Relaxed crystal structures

Cs4CuHgO4 (C2/c), relaxed in r2SCAN+rVV10:
{"group": "C2/c", "cell": {"a": 13.57, "b": 14.228, "c": 5.774, "beta": 105.83}, "sites": [["Cs", "8f", 0.1295, 0.1604, 0.4994], ["Cs", "8f", 0.2049, 0.4139, 0.8999], ["Cu", "4e", 0, 0.9874, 0.25], ["Hg", "4e", 0, 0.3853, 0.25], ["O", "8f", 0.0921, 0.0401, 0.0628], ["O", "8f", 0.15, 0.381, 0.3674]]}

Cs2CuHg2O4 (P2/m), relaxed in r2SCAN+rVV10:
{"group": "P2/m", "cell": {"a": 8.018, "b": 5.816, "c": 8.552, "beta": 107.31}, "sites": [["Cs", "2m", 0.2399, 0, 0.4199], ["Cs", "2n", 0.3968, 0.5, 0.2301], ["Cu", "2i", 0, 0.2448, 0], ["Hg", "2m", 0.3074, 0, 0.86], ["Hg", "2n", 0.1355, 0.5, 0.689], ["O", "2m", 0.0608, 0, 0.8781], ["O", "2m", 0.4671, 0, 0.1885], ["O", "2n", 0.089, 0.5, 0.908], ["O", "2n", 0.208, 0.5, 0.488]]}

Cs2CuHg2O4 (C2/c), relaxed in r2SCAN+rVV10:
{"group": "C2/c", "cell": {"a": 13.454, "b": 9.57, "c": 5.814, "beta": 96.08}, "sites": [["Cu", "4a", 0, 0, 0], ["Hg", "8f", 0.2245, 0.0854, 0.4006], ["Cs", "8f", 0.414, 0.1777, 0.9946], ["O", "8f", 0.0934, -0.0082, 0.2802], ["O", "8f", 0.3603, 0.1535, 0.5003]]}

Cs2CuHg2O4 (P21/m), relaxed in r2SCAN+rVV10:
{"group": "P2_1/m", "cell": {"a": 9.768, "b": 3.933, "c": 10.466, "beta": 99.46}, "sites": [["Cu", "2e", 1.01, 0.25, 0.1012], ["Hg", "2e", 0.184, 0.25, 0.3865], ["Hg", "2e", 0.4848, 0.25, 0.3479], ["Cs", "2e", 0.333, 0.75, 0.058], ["Cs", "2e", 0.7876, 0.75, 0.2695], ["O", "2e", 1.0027, 0.75, 0.0792], ["O", "2e", 1.0017, 0.25, 0.28], ["O", "2e", 0.373, 0.25, 0.4995], ["O", "2e", 0.5508, 0.25, 0.1794]]}

Tl4CuHgO4 (C2/c), relaxed in r2SCAN+rVV10:
{"group": "C2/c", "cell": {"a": 12.009, "b": 13.401, "c": 5.736, "beta": 109.63}, "sites": [["Tl", "8f", 0.1561, 0.1553, 0.4495], ["Tl", "8f", 0.2137, 0.4003, 0.9665], ["Cu", "4e", 0, 0.9884, 0.25], ["Hg", "4e", 0, 0.4169, 0.25], ["O", "8f", 0.1144, 0.0125, 0.0811], ["O", "8f", 0.1545, 0.4289, 0.5216]]}

K4CuHgO4 (Imma), relaxed in r2SCAN+rVV10:
{"group": "Imma", "cell": {"a": 5.554, "b": 12.493, "c": 13.212}, "sites": [["K", "8h", 0, 0.0227, 0.182], ["K", "8h", 0, 0.1047, 0.5838], ["Cu", "4e", 0, 0.25, 0.7618], ["Hg", "4e", 0, 0.25, 0.3641], ["O", "8g", 0.25, 0.6451, 0.25], ["O", "8h", 0, 0.0922, 0.3716]]}

Cs2CuHg2O4 (P-1), relaxed in r2SCAN+rVV10:
{"group": "P-1", "cell": {"a": 6.43, "b": 6.302, "c": 6.49, "alpha": 111.76, "beta": 120.3, "gamma": 88.62}, "sites": [["Cu", "1a", 0, 0, 0], ["Hg", "1d", 0.5, 0, 0], ["Hg", "1c", 0, 0.5, 0], ["Cs", "2i", 0.6768, 0.6444, 0.374], ["O", "2i", 0.2972, 0.1978, 0.1099], ["O", "2i", 0.8668, 0.2796, 0.0811]]}
